Relaxed structures from a DFT study of an adatom of Mo on free-standing monolayer 1T-PtS2

They can include metastable forms and reference structures, such as a clean host or a free molecule. Learned potentials proposed many of the starting structures, and made any amorphous part.

A slab (MoPt25S50, charge -1, net moment 3 μB), relaxed in HSE06:
76
Lattice="17.6268 0 0 -8.8134 15.2653 0 0 0 18" pbc="T T F"
S 3.68 4.17 7.04
S 1.874 1.042 7.135
S 12.16 1.102 7.105
S 7.09 4.106 7.124
S 5.311 1.005 7.167
S 8.789 1.015 7.178
S 10.594 4.09 7.185
S -1.767 7.117 7.228
S 1.754 7.123 7.193
S 12.353 7.139 7.228
S 5.322 7.176 7.169
S 8.834 7.162 7.191
S -3.528 10.178 7.244
S 0.003 10.174 7.225
S -1.765 13.224 7.225
S -0.055 4.007 7.28
S 14.128 4.057 7.26
S 3.545 10.213 7.291
S 10.577 10.224 7.317
S 7.065 10.269 7.341
S -5.324 13.211 7.292
S 1.799 13.218 7.272
S 15.856 0.989 7.393
S 5.392 13.232 7.556
S 8.725 13.25 7.573
Pt 1.825 3.06 8.341
Pt 5.319 3.076 8.34
Pt 3.554 0.014 8.444
Pt 7.05 0.003 8.429
Pt 10.539 0.01 8.444
Pt 8.807 3.067 8.382
Pt 12.289 3.072 8.43
Pt 0.007 6.087 8.438
Pt 3.552 6.114 8.37
Pt 7.066 6.122 8.388
Pt 10.581 6.116 8.426
Pt 1.763 9.15 8.449
Pt 14 0.058 8.528
Pt -3.52 6.108 8.464
Pt -5.276 9.164 8.484
Pt -1.756 9.153 8.453
Pt 5.289 9.159 8.491
Pt 8.832 9.161 8.504
Pt -3.519 12.212 8.472
Pt 0 12.207 8.457
Pt 0.064 0.082 8.574
Pt 15.836 3.052 8.579
Pt -7.043 12.225 8.606
Pt 3.524 12.209 8.58
Pt 7.065 12.142 8.851
S 3.572 2.089 9.572
S 7.051 2.057 9.611
S 10.533 2.053 9.641
S 1.811 5.065 9.592
S 5.307 5.093 9.583
S 8.809 5.091 9.623
S -1.756 5.129 9.714
S 12.327 5.104 9.682
S -3.51 8.137 9.687
S 0.01 8.125 9.66
S 3.516 8.107 9.664
S 7.056 8.11 9.683
S 10.592 8.115 9.693
S -5.235 11.18 9.738
S -1.752 11.188 9.68
S 1.72 11.165 9.708
S -0.021 14.24 9.687
S -3.499 14.251 9.692
S 3.446 14.295 9.742
S 14.015 2.084 9.811
S -6.981 14.319 9.762
S 5.194 11.077 9.864
S 8.911 11.079 9.874
S -0.213 1.961 10.019
Mo 15.784 0.19 10.301
S 7.055 13.386 10.96

A slab (MoPt25S50, charge -1, net moment 3 μB), relaxed in HSE06:
76
Lattice="17.6268 0 0 -8.8134 15.2653 0 0 0 18" pbc="T T F"
S 15.609 1.225 7.447
S 7.047 9.897 7.385
S 7.003 4.005 7.548
S 10.501 4.063 7.477
S 14.044 4.135 7.482
S 1.781 7.13 7.545
S 5.265 7.066 7.511
S 8.794 7.103 7.501
S 12.309 7.134 7.489
S -1.759 7.154 7.528
S 8.788 0.988 7.578
S 12.314 0.993 7.554
S 3.536 4.032 7.582
S 0.01 4.095 7.568
S -3.505 10.201 7.6
S 0.021 10.197 7.569
S 3.547 10.199 7.572
S 10.586 10.213 7.617
S -1.766 13.223 7.636
S 1.793 13.237 7.606
S 5.202 0.953 7.695
S 1.76 0.948 7.786
S -5.273 13.204 7.787
S 5.387 13.272 7.757
S 8.818 13.35 8.012
Pt 12.294 3.089 8.707
Pt -3.546 6.142 8.732
Pt 7.035 6.067 8.73
Pt 10.553 6.097 8.719
Pt 8.814 9.088 8.749
Pt 10.575 0.001 8.817
Pt 5.265 3.025 8.844
Pt 8.788 3.037 8.77
Pt 1.755 3.089 8.849
Pt -1.819 3.168 8.773
Pt 0.002 6.139 8.77
Pt 3.523 6.093 8.778
Pt -5.264 9.133 8.789
Pt 5.289 9.107 8.751
Pt -1.737 9.164 8.793
Pt 1.783 9.165 8.782
Pt 0.031 12.21 8.825
Pt 3.56 12.215 8.844
Pt 14.065 0.092 8.88
Pt -0.171 0.3 8.916
Pt 7.048 12.086 8.885
Pt -3.477 12.182 8.912
Pt -1.765 15.247 8.858
Pt -5.293 15.218 9.039
Pt -6.94 12.095 9.053
S 12.317 5.109 9.937
S 10.572 2.066 9.99
S 14.024 2.188 9.994
S 1.746 5.142 10.025
S 5.292 5.089 10.002
S 8.807 5.08 9.967
S -1.788 5.191 10.004
S -3.5 8.13 10.005
S 3.52 8.124 10.011
S 7.049 8.082 9.954
S 10.599 8.097 9.995
S 0.02 8.153 10.007
S 5.283 11.088 10.032
S 1.783 11.176 10.032
S 7.058 2.03 10.061
S 3.499 2.074 10.133
S -0.067 2.28 10.086
S -1.689 11.158 10.072
S 0.018 14.242 10.06
S 3.508 14.254 10.085
S -5.129 11.032 10.169
S 8.767 11.057 10.206
S -3.441 14.209 10.171
Mo 8.707 13.466 10.421
S 6.977 15.031 10.489
S -6.6 13.906 10.615

A slab (MoPt25S50, charge +2, net moment 4 μB), relaxed in r2SCAN+rVV10:
76
Lattice="17.6178 0 0 -8.8089 15.2574 0 0 0 18" pbc="T T F"
S 1.771 1.03 7.034
S 8.809 0.989 7.019
S 15.847 1.03 7.034
S 3.492 4.063 7.036
S 7.035 4.052 6.981
S 10.583 4.052 6.981
S 14.127 4.063 7.035
S 5.268 7.129 7.008
S 8.809 7.125 6.975
S 12.351 7.13 7.007
S 7.038 10.204 7.044
S 10.581 10.204 7.044
S 8.81 13.184 7.032
S 5.243 0.981 7.059
S 12.376 0.981 7.059
S 0.001 4.06 7.065
S -1.75 7.127 7.051
S 1.751 7.127 7.051
S -3.519 10.189 7.061
S 0.001 10.178 7.068
S 3.52 10.189 7.061
S -5.311 13.233 7.094
S -1.774 13.211 7.064
S 1.775 13.211 7.064
S 5.312 13.233 7.094
Pt 0 -0.001 8.203
Pt 8.809 3.047 8.232
Pt 7.048 6.097 8.224
Pt 10.571 6.097 8.224
Pt 8.809 9.134 8.249
Pt 3.52 0.029 8.331
Pt 7.043 0 8.285
Pt 10.576 0 8.285
Pt 14.098 0.03 8.332
Pt 1.777 3.058 8.309
Pt 5.289 3.054 8.255
Pt 12.33 3.054 8.254
Pt 15.841 3.058 8.308
Pt -3.524 6.106 8.273
Pt 0.001 6.106 8.303
Pt 3.525 6.106 8.273
Pt 5.287 9.15 8.277
Pt 12.332 9.15 8.277
Pt -1.762 9.158 8.303
Pt 1.763 9.158 8.303
Pt -3.531 12.209 8.322
Pt 0.001 12.208 8.308
Pt 3.533 12.209 8.322
Pt 7.067 12.172 8.335
Pt 10.553 12.172 8.335
S 7.055 2.055 9.5
S 10.564 2.055 9.5
S -1.773 5.089 9.545
S 1.774 5.088 9.545
S 5.306 5.082 9.489
S 8.81 5.082 9.463
S 12.313 5.082 9.488
S -3.539 8.127 9.524
S 0.001 8.136 9.547
S 3.54 8.127 9.525
S 7.061 8.11 9.49
S 10.558 8.11 9.489
S 0.001 14.264 9.529
S -0.001 2.002 9.601
S 3.545 2.064 9.558
S 14.074 2.065 9.558
S 8.81 11.126 9.562
S -5.292 11.166 9.565
S -1.765 11.193 9.554
S 1.766 11.193 9.554
S 5.293 11.166 9.565
S -7.08 14.214 9.645
S 7.079 14.214 9.647
S -3.526 14.258 9.565
S 3.526 14.257 9.566
Mo 8.808 15.146 11.025

A slab (MoPt25S50, charge +2, net moment 2 μB), relaxed in rev-vdW-DF2:
76
Lattice="17.756 0 0 -8.878 15.3771 0 0 0 18" pbc="T T F"
S 15.748 1.159 7.027
S 8.856 1.005 7.332
S 12.426 0.995 7.285
S 7.054 4.091 7.343
S 10.62 4.12 7.272
S 14.229 4.119 7.285
S 8.862 7.223 7.343
S 12.436 7.205 7.332
S 5.243 0.979 7.449
S 0.044 4.058 7.383
S 3.488 4.054 7.432
S -1.751 7.169 7.363
S 1.773 7.166 7.387
S 5.308 7.187 7.367
S 0.008 10.247 7.393
S -3.544 10.273 7.411
S 3.558 10.258 7.387
S 7.112 10.329 7.432
S 10.652 10.347 7.449
S -1.791 13.31 7.411
S 1.794 13.309 7.363
S 5.386 13.31 7.383
S 1.729 0.963 7.528
S -5.346 13.338 7.522
S 8.909 13.399 7.528
Pt 17.444 0.18 8.407
Pt 14.206 0.051 8.502
Pt 15.937 3.049 8.502
Pt 12.408 3.088 8.484
Pt 10.668 0.004 8.567
Pt 5.312 3.065 8.641
Pt 8.865 3.079 8.553
Pt 0.007 6.127 8.622
Pt 3.549 6.14 8.627
Pt 14.208 6.136 8.567
Pt 7.096 6.155 8.587
Pt 10.644 6.161 8.553
Pt -5.323 9.228 8.63
Pt -1.765 9.214 8.627
Pt 1.785 9.221 8.629
Pt 5.335 9.233 8.627
Pt 8.88 9.244 8.641
Pt 0.016 12.299 8.627
Pt 3.575 12.307 8.622
Pt -1.775 15.373 8.63
Pt 1.774 3.041 8.727
Pt -3.537 12.294 8.698
Pt 7.132 12.32 8.727
Pt -7.098 12.323 8.796
Pt -5.342 15.363 8.796
S 7.122 2.066 9.847
S 10.666 2.08 9.77
S 14.169 2.071 9.753
S -1.785 5.069 9.83
S 8.881 5.124 9.8
S 12.409 5.1 9.77
S -3.555 8.16 9.841
S 10.649 8.176 9.847
S 0.033 14.376 9.841
S 3.596 14.388 9.83
S 1.778 5.127 9.901
S 5.345 5.124 9.857
S 0.006 8.177 9.865
S 3.571 8.19 9.857
S 7.113 8.186 9.857
S -1.741 11.256 9.892
S 1.799 11.283 9.865
S 5.327 11.274 9.901
S 3.569 2.07 9.983
S -5.295 11.223 9.953
S 8.87 11.252 9.983
S -3.489 14.351 9.953
S -0.017 2.053 10.123
S 7.092 14.365 10.123
S -6.821 14.189 10.336
Mo -8.702 15.275 10.973

A slab (MoPt25S50, charge +1, net moment 3 μB), relaxed in rev-vdW-DF2:
76
Lattice="17.756 0 0 -8.878 15.3771 0 0 0 18" pbc="T T F"
S 15.766 1.139 7.081
S 12.401 1.017 7.25
S 10.625 4.123 7.248
S 8.859 1.022 7.282
S 0.024 4.068 7.341
S 7.07 4.101 7.301
S 14.217 4.116 7.269
S -1.761 7.168 7.319
S 1.776 7.165 7.336
S 5.316 7.184 7.323
S 8.867 7.213 7.306
S 12.432 7.193 7.293
S 0.006 10.244 7.336
S 3.555 10.251 7.33
S 1.78 13.316 7.31
S 5.351 13.321 7.323
S 1.8 0.982 7.423
S 5.279 1.005 7.376
S 3.527 4.078 7.365
S -3.543 10.264 7.354
S 7.111 10.285 7.359
S 10.651 10.305 7.376
S -1.784 13.313 7.351
S 8.926 13.346 7.416
S -5.322 13.332 7.452
Pt 17.579 0.104 8.398
Pt 10.648 0.005 8.527
Pt 14.163 0.039 8.496
Pt 8.867 3.083 8.519
Pt 12.403 3.09 8.474
Pt 15.93 3.067 8.507
Pt 14.204 6.144 8.538
Pt 7.099 6.157 8.549
Pt 10.645 6.161 8.525
Pt 7.111 -0.001 8.572
Pt 1.794 3.06 8.639
Pt 5.326 3.074 8.587
Pt 0.004 6.133 8.576
Pt 3.553 6.147 8.58
Pt -5.321 9.223 8.578
Pt -1.765 9.214 8.578
Pt 1.782 9.22 8.576
Pt 5.33 9.23 8.576
Pt 8.88 9.237 8.59
Pt -3.528 12.289 8.639
Pt 0.012 12.296 8.575
Pt 3.559 12.305 8.565
Pt 7.117 12.304 8.619
Pt -7.078 12.315 8.719
Pt -5.304 15.357 8.725
S 10.653 2.072 9.744
S 14.155 2.069 9.745
S 7.124 2.061 9.802
S -1.786 5.099 9.804
S 1.779 5.132 9.843
S 5.343 5.13 9.816
S 8.88 5.127 9.772
S 12.411 5.112 9.753
S -3.551 8.173 9.803
S 0.007 8.184 9.817
S 3.562 8.197 9.815
S 7.107 8.193 9.815
S 10.655 8.184 9.808
S -1.738 11.253 9.842
S 1.791 11.277 9.813
S 5.322 11.279 9.829
S 0.022 14.364 9.798
S 3.551 14.37 9.792
S 0.002 2.021 9.906
S 3.573 2.07 9.903
S -5.285 11.22 9.892
S 8.866 11.268 9.892
S -3.468 14.342 9.895
S 7.111 14.392 9.859
S -6.739 14.159 10.248
Mo -8.61 15.226 10.919

A slab (MoPt25S50, net moment 2 μB), relaxed in rev-vdW-DF2:
76
Lattice="17.756 0 0 -8.878 15.3771 0 0 0 18" pbc="T T F"
S 1.961 1.1 7.023
S 12.244 1.1 7.023
S 5.362 1.025 7.135
S 8.843 1.025 7.135
S 7.102 4.131 7.129
S 15.981 1.022 7.207
S -0.018 4.08 7.192
S 3.549 4.117 7.151
S 10.655 4.117 7.151
S 14.222 4.08 7.191
S -1.775 7.167 7.18
S 1.772 7.175 7.18
S 5.329 7.203 7.177
S 8.875 7.203 7.177
S 12.432 7.176 7.18
S -3.553 10.242 7.184
S 0.002 10.242 7.184
S 3.561 10.271 7.235
S 10.644 10.271 7.235
S -5.34 13.31 7.194
S -1.775 13.323 7.176
S 1.789 13.31 7.193
S 7.102 10.324 7.288
S 5.399 13.33 7.39
S 8.807 13.33 7.391
Pt 3.59 0.006 8.392
Pt 7.103 -0.001 8.412
Pt 10.615 0.006 8.392
Pt 0.11 0.058 8.377
Pt 14.096 0.057 8.377
Pt 1.812 3.069 8.38
Pt 5.336 3.086 8.373
Pt 8.868 3.086 8.373
Pt 12.392 3.07 8.38
Pt 0.001 6.142 8.425
Pt 14.204 6.142 8.425
Pt 3.554 6.151 8.412
Pt 7.102 6.162 8.411
Pt 10.65 6.152 8.412
Pt -5.324 9.222 8.44
Pt -1.776 9.218 8.426
Pt 1.773 9.222 8.439
Pt -3.547 12.295 8.426
Pt -0.004 12.295 8.426
Pt -1.776 3.086 8.474
Pt 5.323 9.233 8.474
Pt 8.881 9.233 8.474
Pt -7.095 12.304 8.502
Pt 3.545 12.304 8.501
Pt 7.103 12.314 8.738
S 3.582 2.055 9.624
S 7.102 2.068 9.623
S 10.622 2.055 9.624
S 5.332 5.123 9.645
S 8.872 5.123 9.645
S -1.776 5.144 9.688
S 1.78 5.111 9.665
S 12.424 5.111 9.665
S -3.549 8.188 9.67
S -0.002 8.188 9.67
S 3.544 8.181 9.682
S 7.102 8.185 9.699
S 10.661 8.181 9.682
S -5.298 11.267 9.693
S -1.775 11.269 9.669
S 1.747 11.267 9.692
S -3.539 14.343 9.676
S -0.011 14.343 9.675
S -7.055 14.41 9.667
S 3.505 14.41 9.667
S -0.028 2.062 9.795
S 14.232 2.062 9.793
S 5.252 11.217 9.809
S 8.953 11.217 9.81
Mo 15.981 0.165 10.006
S 7.102 13.626 10.977

A slab (MoPt25S50, charge -1, net moment 3 μB), relaxed in rev-vdW-DF2:
76
Lattice="17.756 0 0 -8.878 15.3771 0 0 0 18" pbc="T T F"
S 1.949 1.103 6.594
S 12.343 1.063 6.62
S 10.536 4.174 6.588
S 7.094 10.133 6.633
S 5.367 1.03 6.667
S 8.866 1.023 6.658
S 3.533 4.102 6.724
S 7.079 4.12 6.661
S -1.757 7.137 6.725
S 1.772 7.148 6.738
S 12.446 7.14 6.688
S 5.305 7.173 6.707
S 8.866 7.179 6.675
S -3.531 10.224 6.678
S 0.012 10.227 6.704
S 10.65 10.245 6.678
S 3.563 10.259 6.723
S -5.297 13.315 6.666
S -1.756 13.313 6.685
S 1.784 13.309 6.703
S 15.986 0.986 6.849
S 14.263 4.021 6.786
S -0.025 4.051 6.789
S 5.355 13.391 6.8
S 8.868 13.375 6.762
Pt 5.336 3.074 7.926
Pt 8.868 3.084 7.888
Pt 12.398 3.063 7.889
Pt 10.644 6.146 7.915
Pt 7.098 6.156 7.93
Pt -1.768 9.202 7.946
Pt 8.874 9.232 7.927
Pt 12.435 9.208 7.915
Pt -7.084 12.294 7.921
Pt -3.534 12.28 7.92
Pt 0.009 12.285 7.942
Pt -5.278 15.365 7.914
Pt -1.76 15.368 7.924
Pt 1.762 15.373 7.921
Pt 14.15 0.015 8.043
Pt 1.817 3.047 7.965
Pt 0.003 6.124 7.997
Pt 3.551 6.141 7.978
Pt 14.209 6.116 7.963
Pt 1.785 9.217 7.96
Pt 5.339 9.235 7.954
Pt 3.561 12.31 7.971
Pt 7.119 12.365 7.969
Pt -8.783 15.361 7.97
Pt -1.759 3.049 8.103
S 10.636 2.065 9.125
S 3.593 2.017 9.187
S 7.116 2.047 9.157
S 1.78 5.095 9.249
S 5.341 5.117 9.195
S 8.873 5.124 9.155
S 12.407 5.085 9.163
S -3.559 8.187 9.177
S 0.006 8.192 9.208
S 3.563 8.207 9.215
S 7.115 8.202 9.185
S 10.663 8.201 9.173
S -5.311 11.254 9.155
S -1.772 11.256 9.181
S 1.777 11.265 9.198
S 5.367 11.3 9.192
S 8.883 11.295 9.169
S -7.024 14.337 9.171
S -3.525 14.321 9.178
S -0.002 14.335 9.186
S 3.498 14.36 9.212
S -1.782 5.138 9.266
S -0.001 2.037 9.433
S 14.403 1.91 9.532
Mo 16.08 0.17 9.74
S 7.074 14.258 11.412
